Relaxed point defects in Hg4SeS3 (P-43m)

Each is one defect in a periodic cell, named by the atoms that it adds and removes. Nearby atoms may have rearranged, and its site needn't be the most stable one. Unless it was free, the lattice is the bulk crystal's, which may come from another functional.

One S vacancy (Hg24S17Se6, charge +2), relaxed in r2SCAN:
47
Lattice="-5.9918 -5.9918 5.9918 -5.9918 5.9918 5.9918 -5.9918 0 -11.9837" pbc="T T T"
Hg -7.984 1.164 -7.155
S -8.902 -2.941 -6.041
Se -11.944 -0.02 -5.983
Se -5.952 0.031 -6.023
S -9.057 3.045 -5.963
Hg -9.978 -4.82 -4.853
Hg -7.401 -1.55 -4.435
Hg -10.509 1.554 -4.386
S -8.922 0.029 -3.06
S -2.996 -0.016 -2.998
S -11.983 3.049 -3.002
S -5.963 2.964 -2.988
Hg -13.451 1.541 -1.621
Hg -7.472 -4.44 -1.547
Hg -4.426 -1.528 -1.511
Hg -7.489 1.566 -1.496
Hg -10.435 4.443 -1.528
Hg -9.998 -1.165 -1.175
S -8.93 -3.034 0.037
Se -12.017 -0.025 -0.018
Se -5.984 -0.015 -0.009
Se -0.035 0.028 0.022
S -9.004 2.98 -0.009
Hg -10.468 1.53 1.527
Hg -4.515 1.556 1.536
Hg -7.561 4.466 1.506
Hg -10.429 -4.456 1.57
Hg -13.45 -1.622 1.563
Hg -7.491 -1.487 1.582
S -6.018 -3.033 2.976
S -14.916 -0.045 3.02
S -8.989 0.015 2.99
S -3.064 -0.046 2.961
S -11.942 2.989 3.013
S -6.031 2.993 2.969
Hg -7.54 -4.461 4.418
Hg -4.53 -1.627 4.425
Hg -10.486 -1.485 4.406
Hg -4.577 4.438 4.431
Hg -7.507 1.528 4.452
S -9.043 -3.036 5.941
Se -11.992 -0.015 5.991
S -8.966 2.981 5.989
Hg -7.971 -1.167 7.152
Hg -10.483 1.566 7.474
Hg -7.544 4.446 7.516
S -9.053 0.027 9.035

One S vacancy (Hg24S17Se6, charge -2), loosely relaxed in r2SCAN:
47
Lattice="-5.9918 -5.9918 5.9918 -5.9918 5.9918 5.9918 -5.9918 0 -11.9837" pbc="T T T"
Hg -7.503 -1.423 -10.397
Hg -7.572 1.998 -7.931
Hg -10.508 -1.48 -7.381
Se -6.077 0.242 -6.259
S -8.879 -2.985 -6.037
S -9.096 2.988 -5.956
Se -11.882 -5.752 -5.745
Se -12.182 -0.244 -5.716
Hg -7.461 -1.363 -4.614
Hg -10.508 1.444 -4.473
Hg -10.422 -3.976 -4.045
Hg -13.411 -2.121 -3.872
S -8.948 -0.008 -3.028
S -2.991 -0.011 -2.999
S -11.987 2.997 -2.997
Hg -10.515 -2.092 -2.12
Hg -4.488 -1.584 -1.558
Hg -7.561 1.583 -1.595
Hg -10.459 4.564 -1.606
Hg -7.498 -4.467 -1.533
Hg -13.489 1.444 -1.513
Hg -16.49 -1.366 -1.4
Se -11.783 -0.234 -0.289
S -8.955 -2.987 -0.03
Se -6.029 -0.004 -0.035
S -9.021 3.035 -0.03
Hg -10.427 -4.501 1.445
Hg -13.46 -1.488 1.368
Hg -10.509 1.423 1.396
Hg -7.532 -1.577 1.548
Hg -4.486 1.541 1.513
Hg -7.485 4.409 1.554
S -11.97 -3.002 2.921
S -14.878 -0.017 2.921
S -11.975 2.991 2.869
S -8.988 0.022 2.985
S -3.097 -0.014 3.046
S -6.007 -2.998 3.055
S -5.999 2.983 3.118
Hg -10.446 -1.578 4.424
Hg -7.544 -4.491 4.548
Hg -7.486 1.416 4.59
S -9.017 -2.977 6.006
Se -11.941 -0.005 6.013
S -8.953 3.032 6.018
Hg -10.416 1.574 7.593
S -9.011 -0.012 8.997

One Se vacancy (Hg24S18Se5, charge +2), relaxed in r2SCAN:
47
Lattice="-5.9918 -5.9918 5.9918 -5.9918 5.9918 5.9918 -5.9918 0 -11.9837" pbc="T T T"
Hg -10.49 -1.499 -7.484
Hg -7.487 1.504 -7.471
S -8.975 -2.999 -6.036
Se -5.984 -0.022 -5.98
S -8.979 3.003 -5.969
Hg -10.431 1.509 -4.452
Hg -7.513 -1.521 -4.441
Hg -10.141 -4.153 -4.16
S -12.015 -2.996 -2.995
S -8.992 -0.009 -3.001
S -3.008 -0.024 -3.007
S -11.955 3.003 -3.003
S -5.995 2.991 -2.998
Hg -7.545 1.552 -1.561
Hg -7.495 -4.438 -1.518
Hg -10.437 -1.522 -1.512
Hg -4.511 -1.516 -1.535
Hg -13.438 1.499 -1.498
Hg -10.44 4.464 -1.491
S -8.986 -3.011 -0.005
Se -11.947 -0.004 0.021
Se -6.027 -0.001 -0.027
S -8.986 2.986 -0.004
Hg -10.478 -4.439 1.51
Hg -13.47 -1.508 1.539
Hg -7.542 -1.518 1.505
Hg -4.528 1.499 1.49
Hg -7.542 4.47 1.49
Hg -10.429 1.55 1.552
Hg -1.852 -1.825 1.844
S -5.954 -2.992 2.982
S -14.972 -0.023 3.004
S -8.982 -0.009 2.994
S -3.014 0.037 3.006
S -11.978 2.99 2.986
S -6.019 3.002 2.989
Hg -7.825 -4.153 4.143
Hg -10.458 -1.528 4.438
Hg -7.538 1.509 4.442
S -8.991 -3.002 6.023
Se -11.992 -0.027 5.97
Se -5.991 0.043 5.988
S -8.991 3.002 5.96
Hg -7.488 -1.495 7.484
Hg -10.491 1.502 7.458
S -8.97 0.043 8.97
Hg -10.129 -1.829 10.128

One Se vacancy (Hg24S18Se5, charge -2), loosely relaxed in r2SCAN:
47
Lattice="-5.9918 -5.9918 5.9918 -5.9918 5.9918 5.9918 -5.9918 0 -11.9837" pbc="T T T"
Hg -7.434 1.616 -7.661
S -8.896 3.025 -6.053
S -8.971 -3.005 -6.044
Se -5.981 0.029 -6.019
Hg -10.504 -5.133 -5.246
Hg -10.415 1.607 -4.553
Hg -7.57 -1.515 -4.517
Hg -13.493 -1.602 -4.447
S -11.831 -3.191 -3.273
S -12.003 3.202 -3.218
S -14.897 0.045 -3.066
S -9.018 0.026 -3.02
S -2.967 0.051 -2.92
Hg -10.55 -1.662 -1.69
Hg -13.461 1.707 -1.699
Hg -4.515 -1.483 -1.587
Hg -10.421 4.508 -1.596
Hg -7.584 -4.469 -1.541
Hg -7.508 1.496 -1.512
Hg -16.431 -1.056 -1.163
Hg -1.494 0.689 -0.611
Se -11.979 0.011 -0.135
S -8.985 -2.931 -0.013
S -8.988 3.019 -0.01
Se -5.986 0.029 0.117
Hg -1.603 -1.227 1.307
Hg -10.37 -4.477 1.534
Hg -10.458 1.478 1.498
Hg -13.464 -1.514 1.559
Hg -7.553 4.49 1.601
Hg -7.417 -1.651 1.667
Hg -4.516 1.754 1.683
S -14.987 0.044 2.908
S -11.944 -3.003 3.01
S -8.948 0.026 3.005
S -12.011 2.988 2.956
S -3.098 0.053 3.065
S -6.135 -3.19 3.22
S -5.942 3.24 3.221
Hg -4.535 -1.614 4.42
Hg -10.387 -1.529 4.511
Hg -7.518 1.631 4.495
S -8.98 -3.032 6.004
Se -11.999 0.006 5.994
Se -6 0.017 5.988
S -9.095 2.997 6.005
Hg -10.547 1.597 7.626

One Se vacancy (Hg24S18Se5, charge -1, atomic moments summing to 0.7 μB), relaxed in r2SCAN:
47
Lattice="-5.9918 -5.9918 5.9918 -5.9918 5.9918 5.9918 -5.9918 0 -11.9837" pbc="T T T"
S -9.037 0.124 -8.912
Hg -7.395 1.73 -7.532
S -9.058 -3.069 -6.024
Se -6.02 0.038 -5.956
S -8.975 3.069 -5.986
Hg -10.664 -5.181 -5.269
Hg -7.632 -1.576 -4.523
Hg -10.455 1.559 -4.496
Hg -13.571 -1.605 -4.382
S -11.874 -3.142 -3.219
S -11.985 3.146 -3.106
S -6.004 -2.972 -3.031
S -9.004 0.025 -3.004
S -2.87 0.098 -2.838
Hg -10.504 -1.663 -1.672
Hg -7.588 -4.472 -1.605
Hg -4.539 -1.397 -1.624
Hg -13.429 1.652 -1.557
Hg -10.428 4.607 -1.558
Hg -7.52 1.551 -1.529
Hg -16.389 -1.24 -1.375
Se -11.935 -0.007 -0.078
S -8.986 -2.982 -0.016
S -8.995 3.067 -0.019
Se -6.017 0.036 0.086
Hg -10.43 1.538 1.514
Hg -4.504 1.738 1.546
Hg -10.363 -4.495 1.587
Hg -7.466 -1.649 1.629
Hg -13.451 -1.468 1.602
Hg -7.588 4.573 1.554
Hg -1.892 -1.564 1.658
S -15.078 0.087 2.826
S -11.94 -2.98 3.012
S -8.955 0.025 2.994
S -6.067 -3.126 3.134
S -5.947 3.203 3.112
Hg -4.528 -1.566 4.427
Hg -7.433 1.557 4.416
Hg -10.32 -1.586 4.527
Hg -7.125 -5.242 5.234
Se -11.98 -0.002 5.924
S -9.017 3.033 5.915
S -8.873 -3.1 5.965
Se -6.02 -0.007 6.02
Hg -10.57 1.641 7.493
S -8.96 0.108 8.935

One Hg vacancy (Hg23S18Se6, charge -2), relaxed in r2SCAN:
47
Lattice="-5.9918 -5.9918 5.9918 -5.9918 5.9918 5.9918 -5.9918 0 -11.9837" pbc="T T T"
Hg -7.391 -1.402 -10.575
S -8.962 -0.006 -8.984
Hg -7.452 1.644 -7.572
Hg -10.314 -1.584 -7.464
Se -6.014 -0.03 -5.991
S -8.985 2.999 -6.003
S -9.13 -3.154 -5.903
Se -11.749 -5.754 -5.773
Hg -7.64 -1.632 -4.583
Hg -10.456 1.524 -4.474
Hg -13.454 -1.589 -4.322
S -11.882 -3.159 -3.151
S -6.02 -2.992 -2.995
S -14.974 -0.008 -2.98
S -8.987 -0.033 -3.001
S -2.978 0.011 -2.983
S -11.984 3 -3.006
Hg -10.575 -1.632 -1.658
Hg -7.545 1.527 -1.563
Hg -10.382 4.533 -1.609
Hg -4.479 -1.537 -1.543
Hg -13.564 1.645 -1.482
S -8.986 -2.99 -0.036
Se -11.983 -0.029 -0.038
Se -5.99 0.019 0.015
S -8.994 2.997 0.001
Hg -10.447 -4.464 1.486
Hg -7.527 -1.566 1.534
Hg -10.503 1.526 1.521
Hg -4.4 1.553 1.549
Hg -7.507 4.472 1.518
Hg -13.589 -1.456 1.596
S -15.108 0.083 2.862
S -11.98 -2.996 2.977
S -5.998 -2.988 3.021
S -8.989 0.006 2.99
S -5.971 3.018 3.011
Hg -13.63 1.439 4.353
Hg -10.445 -1.549 4.478
Hg -7.51 1.536 4.478
Hg -7.409 -4.595 4.564
Hg -4.583 4.574 4.583
S -8.952 -2.992 5.979
Se -11.977 0.042 5.975
Se -6.001 -0.04 5.979
S -8.964 3.032 6.005
Hg -10.428 1.557 7.574

One Hg vacancy (Hg23S18Se6, charge -1, atomic moments summing to 0.7 μB), relaxed in r2SCAN:
47
Lattice="-5.9918 -5.9918 5.9918 -5.9918 5.9918 5.9918 -5.9918 0 -11.9837" pbc="T T T"
Hg -7.402 -1.41 -10.559
S -8.97 -0.007 -8.982
Hg -10.344 -1.585 -7.48
Hg -7.474 1.623 -7.55
S -9.091 -3.141 -5.951
Se -6.018 -0.042 -5.992
S -8.994 2.999 -5.995
Se -11.77 -5.752 -5.785
Hg -7.641 -1.641 -4.559
Hg -10.458 1.512 -4.477
Hg -13.457 -1.594 -4.332
S -11.91 -3.16 -3.122
S -6.013 -2.99 -2.993
S -14.976 -0.011 -2.991
S -8.988 -0.035 -2.999
S -2.976 0.018 -2.986
S -11.978 3.001 -3.007
Hg -10.552 -1.646 -1.657
Hg -7.539 1.528 -1.554
Hg -10.373 4.527 -1.606
Hg -4.479 -1.525 -1.544
Hg -13.535 1.604 -1.506
S -8.983 -2.991 -0.029
Se -11.979 -0.042 -0.037
Se -5.986 0.023 0.019
S -8.991 3 0.004
Hg -10.45 -4.464 1.49
Hg -7.531 -1.551 1.533
Hg -10.5 1.528 1.516
Hg -4.406 1.565 1.549
Hg -7.502 4.477 1.514
Hg -13.585 -1.471 1.601
S -15.09 0.078 2.875
S -11.977 -2.996 2.981
S -6.007 -2.986 3.014
S -8.994 0.014 2.99
S -5.972 3.027 3.018
Hg -13.618 1.445 4.362
Hg -10.448 -1.541 4.479
Hg -7.514 1.536 4.471
Hg -7.424 -4.583 4.553
Hg -4.578 4.577 4.578
S -8.956 -2.987 5.977
Se -6.005 -0.042 5.98
Se -11.969 0.052 5.981
S -8.958 3.042 6
Hg -10.423 1.574 7.569

One interstitial S atom (Hg24S19Se6, charge -2), relaxed in r2SCAN:
49
Lattice="-5.9918 -5.9918 5.9918 -5.9918 5.9918 5.9918 -5.9918 0 -11.9837" pbc="T T T"
Hg -7.502 -1.446 -10.359
Hg -7.572 1.446 -7.509
S -8.954 -3.038 -6.286
S -9.032 3 -6.083
Se -11.951 -5.958 -5.963
Se -11.966 -0.006 -5.977
Se -6.034 -0.071 -5.937
Hg -10.437 -4.468 -4.45
Hg -10.454 1.642 -4.468
Hg -7.529 -1.56 -4.424
Hg -4.444 1.413 -4.37
S -12.313 -3.035 -3.033
S -8.998 -3.009 -2.983
S -8.984 0.301 -3.005
S -12.034 2.993 -3.005
S -2.917 -0.018 -2.881
Hg -13.526 1.422 -1.627
Hg -7.546 -4.469 -1.536
Hg -10.455 -1.573 -1.549
Hg -4.399 -1.565 -1.467
Hg -7.515 1.634 -1.534
Hg -10.469 4.376 -1.495
Se -11.936 -0.065 -0.061
Se -6.005 -0.008 -0.02
S -8.94 3.006 0.066
S -8.997 -3.042 0.317
Hg -13.488 -1.645 1.473
Hg -10.388 1.458 1.503
Hg -4.508 1.581 1.465
Hg -7.521 -1.515 1.57
Hg -7.541 4.512 1.552
S -3.091 0.034 2.932
S -11.925 -3.003 2.995
S -5.985 -2.987 3
S -14.969 -0.34 2.98
S -11.67 2.959 3.006
S -5.988 3.032 2.988
S -8.892 0.046 3.055
Hg -4.45 -1.524 4.44
Hg -10.473 -1.444 4.358
Hg -7.484 -4.396 4.494
Hg -7.463 1.586 4.523
S -9.073 -2.974 5.893
Se -12.012 0.034 5.954
S -8.903 3.02 6.075
Hg -7.603 -1.552 7.448
Hg -10.496 1.605 7.48
S -9.066 -0.002 8.868
Hg -10.436 -1.476 10.421

One interstitial S atom (Hg24S19Se6, charge -1, atomic moments summing to 0.7 μB), relaxed in r2SCAN:
49
Lattice="-5.9918 -5.9918 5.9918 -5.9918 5.9918 5.9918 -5.9918 0 -11.9837" pbc="T T T"
Hg -7.51 -1.46 -10.367
Hg -7.526 1.457 -7.518
S -8.978 -3.036 -6.249
S -9.003 2.994 -6.097
Se -6.003 -0.062 -5.954
Se -11.956 0.006 -5.992
Hg -10.452 -4.472 -4.481
Hg -10.449 1.644 -4.485
Hg -7.542 -1.511 -4.444
Hg -4.43 1.419 -4.371
S -12.239 -3.014 -3.064
S -9.002 -3.046 -2.973
S -8.987 0.283 -3.008
S -12.029 2.987 -3.005
S -2.934 -0.031 -2.876
Hg -13.535 1.436 -1.626
Hg -7.526 -4.473 -1.508
Hg -10.451 -1.515 -1.539
Hg -7.525 1.634 -1.519
Hg -10.458 4.368 -1.51
Hg -4.416 -1.55 -1.436
Se -11.968 -0.06 -0.043
Se -17.939 0.013 0.022
Se -6.018 0.004 -0.006
S -8.967 2.998 0.08
S -8.976 -3.042 0.277
Hg -13.497 -1.661 1.49
Hg -10.429 1.46 1.511
Hg -4.501 1.569 1.479
Hg -7.516 -1.513 1.584
Hg -7.549 4.494 1.568
S -3.06 0.041 2.947
S -11.925 -3.017 2.995
S -5.984 -2.997 3.002
S -14.96 -0.301 2.983
S -8.919 0.048 3.04
S -11.745 2.966 3.034
S -5.986 3.026 2.987
Hg -10.471 -1.454 4.363
Hg -4.455 -1.516 4.425
Hg -7.488 -4.403 4.497
Hg -7.47 1.577 4.507
S -9.069 -2.98 5.905
Se -12.017 0.014 5.966
S -8.91 3.013 6.061
Hg -7.593 -1.534 7.413
Hg -10.488 1.598 7.481
S -9.047 -0.012 8.87
Hg -10.429 -1.49 10.408

One interstitial Se atom (Hg24S18Se7, charge -2), relaxed in r2SCAN:
49
Lattice="-5.9918 -5.9918 5.9918 -5.9918 5.9918 5.9918 -5.9918 0 -11.9837" pbc="T T T"
Hg -7.51 -1.452 -10.332
Hg -7.579 1.451 -7.529
S -8.959 -3.031 -6.305
S -9.035 2.99 -6.091
Se -11.973 0.002 -5.978
Se -6.003 -0.04 -5.969
Se -11.98 5.99 -5.993
Hg -10.488 -4.514 -4.498
Hg -7.488 -1.514 -4.464
Hg -10.459 1.642 -4.471
Hg -4.424 1.412 -4.355
S -12.34 -3.023 -3.047
Se -9.002 -3.021 -2.978
S -8.983 0.322 -3.007
S -12.036 2.986 -3.003
S -2.911 -0.022 -2.872
Hg -13.545 1.426 -1.641
Hg -4.394 -1.564 -1.451
Hg -10.503 -1.529 -1.504
Hg -7.51 1.634 -1.532
Hg -10.458 4.352 -1.5
Se -11.968 -0.036 -0.03
Se -5.998 0.001 -0.017
S -8.934 2.998 0.07
S -8.992 -3.035 0.344
Hg -13.498 -1.675 1.474
Hg -10.377 1.465 1.521
Hg -4.503 1.59 1.459
Hg -7.512 -1.5 1.568
Hg -7.556 4.497 1.567
S -3.101 0.036 2.927
S -11.922 -3.011 2.992
S -5.984 -2.976 3.003
S -14.968 -0.372 2.977
S -11.65 2.968 3.014
S -5.985 3.024 2.988
S -8.882 0.052 3.062
Hg -10.465 -1.448 4.327
Hg -4.456 -1.511 4.448
Hg -7.484 -4.381 4.482
Hg -13.494 1.472 4.51
Hg -7.465 1.598 4.529
S -9.078 -2.975 5.879
Se -11.981 -0.002 5.984
S -8.899 3.02 6.085
Hg -7.615 -1.547 7.428
Hg -10.496 1.625 7.491
S -9.071 -0.002 8.859
Hg -10.417 -1.488 10.404

One interstitial Se atom (Hg24S18Se7, charge -1, atomic moments summing to 0.7 μB), loosely relaxed in r2SCAN:
49
Lattice="-5.9918 -5.9918 5.9918 -5.9918 5.9918 5.9918 -5.9918 0 -11.9837" pbc="T T T"
Hg -7.537 -1.487 -10.369
Hg -7.445 1.466 -7.546
S -8.984 -3.042 -6.274
S -8.969 2.982 -6.134
Se -5.961 -0.057 -5.975
Se -11.942 0.017 -6.025
Hg -10.482 -4.517 -4.574
Hg -7.56 -1.408 -4.487
Hg -10.454 1.673 -4.538
Hg -4.413 1.422 -4.354
S -12.22 -3.007 -3.114
Se -9.035 -2.996 -2.962
S -8.983 0.37 -3.01
S -12.021 2.986 -3.02
S -2.958 -0.057 -2.856
Hg -13.538 1.45 -1.652
Hg -10.452 -1.385 -1.484
Hg -7.518 1.663 -1.468
Hg -10.427 4.344 -1.54
Hg -7.493 -4.503 -1.423
Hg -4.456 -1.544 -1.397
Se -12.024 -0.045 -0.005
Se -6.032 0.014 0.029
S -8.999 2.994 0.109
S -8.957 -3.046 0.315
Hg -13.529 -1.716 1.524
Hg -10.491 1.476 1.54
Hg -4.471 1.567 1.484
Hg -7.517 -1.508 1.626
Hg -7.571 4.465 1.608
S -11.922 -3.03 3.008
S -5.977 -3.009 3.006
S -14.951 -0.287 2.979
S -8.942 0.06 3.04
S -3.032 0.052 2.951
S -5.98 3.002 2.988
S -11.782 2.976 3.068
Hg -10.455 -1.47 4.362
Hg -4.442 -1.507 4.396
Hg -7.486 -4.428 4.476
Hg -7.494 1.582 4.499
S -9.054 -2.997 5.892
Se -11.999 -0.051 6.009
Se -5.979 5.936 5.969
S -8.934 2.998 6.063
Hg -7.571 -1.527 7.359
Hg -10.489 1.569 7.498
S -9.016 -0.032 8.852
Hg -10.4 -1.512 10.37

One interstitial Hg atom (Hg25S18Se6, charge +2), relaxed in r2SCAN:
49
Lattice="-5.9918 -5.9918 5.9918 -5.9918 5.9918 5.9918 -5.9918 0 -11.9837" pbc="T T T"
S -8.969 0.023 -8.999
Hg -7.551 1.477 -7.476
S -9.068 -2.932 -6.027
Se -11.941 -0.002 -5.979
Se -5.954 0.038 -5.969
S -9.007 2.993 -5.993
Hg -7.53 -1.53 -4.524
Hg -11.092 -4.337 -4.377
Hg -10.438 1.511 -4.431
S -11.901 3.146 -3.094
S -6.042 -3.012 -3.004
S -2.991 -0.045 -2.984
S -8.917 0.055 -3.005
S -5.864 2.957 -2.852
S -12.108 -2.792 -2.817
Hg -13.358 1.518 -2.004
Hg -10.144 -1.634 -1.635
Hg -4.482 -1.573 -1.568
Hg -16.382 -1.548 -1.578
Hg -7.471 1.495 -1.439
Hg -10.506 4.302 -1.306
Se -11.908 -0.043 -0.073
S -8.952 -3.024 0.049
Se -5.931 -0.04 0.028
S -8.928 2.954 0.062
Hg -14.184 0.922 0.914
Hg -1.633 -1.477 1.443
Hg -13.335 -1.972 1.53
Hg -7.53 -1.492 1.537
Hg -4.472 1.57 1.528
Hg -10.401 -4.472 1.589
Hg -10.469 1.527 1.574
Hg -7.487 4.458 1.585
S -6.046 -3.032 2.979
S -15.069 -0.033 3.041
S -8.946 0.041 2.997
S -5.958 2.999 3.026
Hg -4.608 -1.437 4.25
Hg -7.593 -4.463 4.444
Hg -10.35 -1.408 4.513
Hg -13.545 1.463 4.458
Hg -7.48 1.538 4.481
Se -5.99 5.962 5.918
S -8.982 -3.001 5.995
Se -12.001 -0.018 6.002
S -8.985 2.98 5.965
Hg -7.592 -1.466 7.446
Hg -10.523 1.6 7.444
S -9.05 0.034 8.938

One interstitial Hg atom (Hg25S18Se6, charge +1, atomic moments summing to 0.7 μB), relaxed in r2SCAN:
49
Lattice="-5.9918 -5.9918 5.9918 -5.9918 5.9918 5.9918 -5.9918 0 -11.9837" pbc="T T T"
Hg -7.528 1.468 -7.528
S -9.036 -2.948 -5.986
Se -11.969 0.021 -5.989
Se -6.001 -0.003 -5.964
S -8.965 2.939 -5.97
Hg -7.518 -1.602 -4.475
Hg -10.945 -4.186 -4.401
Hg -10.468 1.528 -4.43
S -5.979 -2.964 -2.956
S -8.924 0.038 -3.03
S -3.001 -0.03 -3.02
S -11.889 3.148 -3.035
S -5.847 2.944 -2.855
S -12.084 -2.778 -2.796
Hg -13.286 1.506 -1.892
Hg -16.38 -1.517 -1.526
Hg -10.171 -1.49 -1.462
Hg -4.443 -1.482 -1.495
Hg -7.522 1.511 -1.489
Hg -10.345 4.487 -1.365
S -8.905 -3.067 0.021
Se -11.869 -0.028 -0.015
Se -5.979 0.004 0.041
Se -0.083 0.005 -0.006
S -8.943 2.956 0.063
Hg -14.783 0.314 0.299
Hg -10.436 -4.47 1.512
Hg -7.53 -1.527 1.54
Hg -1.641 -1.536 1.51
Hg -13.316 -1.838 1.615
Hg -10.486 1.557 1.594
Hg -4.489 1.577 1.554
Hg -7.485 4.452 1.558
S -6.005 -2.973 3.019
S -15.031 -0.033 3.007
S -8.947 0.032 2.993
S -3.009 0.02 2.985
S -5.949 3.039 3.049
Hg -13.512 1.469 4.342
Hg -7.57 -4.461 4.381
Hg -4.464 -1.5 4.439
Hg -10.329 -1.416 4.548
Hg -7.498 1.554 4.46
S -8.975 -3.033 5.991
Se -12.01 -0.002 5.981
S -9.001 2.975 5.975
Hg -7.564 -1.507 7.436
Hg -10.553 1.597 7.483
S -9.018 0.036 8.884

S in place of one Hg atom (Hg23S19Se6, charge +2), relaxed in r2SCAN:
48
Lattice="-5.9918 -5.9918 5.9918 -5.9918 5.9918 5.9918 -5.9918 0 -11.9837" pbc="T T T"
Hg -7.513 -1.491 -10.371
Hg -7.899 1.167 -7.152
S -8.998 -2.992 -6.088
Se -11.897 -5.893 -5.973
Se -5.971 -0.059 -5.951
Se -11.923 0.055 -5.995
S -9.009 3.02 -5.927
S -10.537 -4.361 -4.639
Hg -7.5 -1.637 -4.429
Hg -10.521 1.602 -4.335
S -11.67 -3.218 -3.605
S -8.937 0.026 -3.055
S -2.995 -0.027 -2.997
S -5.991 2.985 -2.991
S -11.987 3.069 -2.924
Hg -16.329 -1.529 -1.567
Hg -13.467 1.491 -1.578
Hg -4.448 -1.523 -1.514
Hg -7.474 1.54 -1.509
Hg -10.331 4.448 -1.461
Hg -9.991 -1.27 -1.224
Se -11.987 -0.061 -0.034
Se -5.99 -0.022 0.026
S -8.971 2.926 0.05
S -8.922 -3.079 0.061
Hg -10.521 1.527 1.547
Hg -7.535 4.448 1.518
Hg -10.472 -4.454 1.585
Hg -13.496 -1.515 1.603
Hg -7.514 -1.509 1.599
Hg -4.601 1.603 1.576
S -6.003 -3.048 2.986
S -14.974 -0.071 3.033
S -8.991 0.018 3.008
S -3.062 0.014 2.961
S -11.983 2.969 3.056
S -6.004 3.072 3.076
Hg -7.584 -4.45 4.412
Hg -4.559 -1.563 4.406
Hg -10.494 -1.491 4.416
Hg -13.524 1.439 4.426
Hg -7.544 1.547 4.449
S -9.072 -3.059 5.951
Se -11.965 -0.008 6.025
S -8.911 3.062 6.01
Hg -7.824 -1.287 7.124
Hg -10.442 1.601 7.443
S -8.971 0.019 8.946

S in place of one Hg atom (Hg23S19Se6, charge +1, atomic moments summing to 0.7 μB), relaxed in r2SCAN:
48
Lattice="-5.9918 -5.9918 5.9918 -5.9918 5.9918 5.9918 -5.9918 0 -11.9837" pbc="T T T"
Hg -7.629 -1.603 -10.261
Hg -10.377 -1.734 -7.348
Hg -7.765 1.243 -7.344
S -8.874 -3.113 -5.966
Se -11.933 -0.019 -6.012
Se -5.909 -0.027 -6.04
S -8.953 2.999 -5.958
S -11.197 -4.451 -4.469
Hg -7.436 -1.639 -4.547
Hg -10.495 1.542 -4.433
S -12.405 -3.358 -3.365
S -8.853 0.038 -3.111
S -3.017 -0.021 -3.039
S -14.945 0.073 -2.964
S -11.884 3.071 -2.984
Hg -10.21 4.545 -1.571
Hg -16.286 -1.487 -1.495
Hg -4.41 -1.511 -1.482
Hg -13.373 1.607 -1.532
Hg -7.452 1.582 -1.548
Hg -9.897 -1.22 -1.255
Se -11.927 -0.091 -0.077
S -8.825 -3.045 0.028
Se -5.973 0.014 0.014
S -8.957 2.955 0.008
Se -0.174 0.068 0.07
Hg -10.447 -4.419 1.462
Hg -10.514 1.533 1.504
Hg -7.52 4.428 1.534
Hg -13.446 -1.54 1.6
Hg -7.419 -1.511 1.623
Hg -4.55 1.612 1.585
S -14.907 0.011 2.889
S -11.9 -3.003 2.983
S -3.173 -0.064 3.008
S -8.953 0.037 2.969
S -11.915 3.015 3.025
S -5.965 -3.025 3.063
S -5.971 3.098 3.112
Hg -7.693 -4.366 4.342
Hg -13.484 1.461 4.331
Hg -10.469 -1.414 4.403
Hg -7.509 1.538 4.462
S -9.103 -2.992 5.949
Se -11.993 0.001 6.012
S -8.953 2.986 6.023
Hg -7.765 -1.323 7.288
Hg -10.487 1.548 7.506

S in place of one Hg atom (Hg23S19Se6, charge +3, atomic moments summing to 0.7 μB), relaxed in r2SCAN:
48
Lattice="-5.9918 -5.9918 5.9918 -5.9918 5.9918 5.9918 -5.9918 0 -11.9837" pbc="T T T"
Hg -7.453 -1.452 -10.371
Hg -7.931 1.15 -7.219
Se -11.952 -5.848 -6.012
Se -6 -0.066 -5.986
Se -11.931 0.121 -5.98
S -8.909 3.067 -5.978
S -9.455 -3.24 -5.908
S -10.662 -4.265 -4.713
Hg -10.424 1.715 -4.445
Hg -7.173 -1.303 -4.001
S -11.873 -3.236 -3.533
S -3.065 -0.042 -3.043
S -9.005 0.067 -3.001
S -11.955 3.066 -2.932
Hg -13.232 1.166 -1.956
Hg -16.343 -1.513 -1.53
Hg -7.468 1.579 -1.501
Hg -4.38 -1.502 -1.412
Hg -10.314 4.426 -1.423
Hg -10.054 -1.268 -1.162
S -8.9 -3.072 0.035
Se -11.996 0.01 0.019
Se -5.989 0.006 0.028
S -8.915 2.975 0.069
Hg -10.494 -4.411 1.495
Hg -10.47 1.622 1.54
Hg -7.493 -1.503 1.579
Hg -4.564 1.602 1.592
Hg -7.472 4.49 1.586
Hg -13.465 -1.484 1.661
S -6.018 -3.108 2.925
S -11.957 -3.003 3.004
S -15.023 -0.078 3.008
S -3.108 -0.074 2.977
S -9.001 0.009 2.972
S -5.983 3.06 3.097
S -11.928 2.921 3.162
Hg -7.678 -4.439 4.327
Hg -10.476 -1.47 4.441
Hg -4.756 -1.523 4.367
Hg -13.592 1.384 4.406
Hg -7.578 1.522 4.409
S -9.084 -3.068 5.93
Se -11.977 0.006 6.008
S -8.845 3.062 6.029
Hg -7.587 -1.517 7.169
Hg -10.378 1.589 7.395
S -8.989 -0.092 8.841
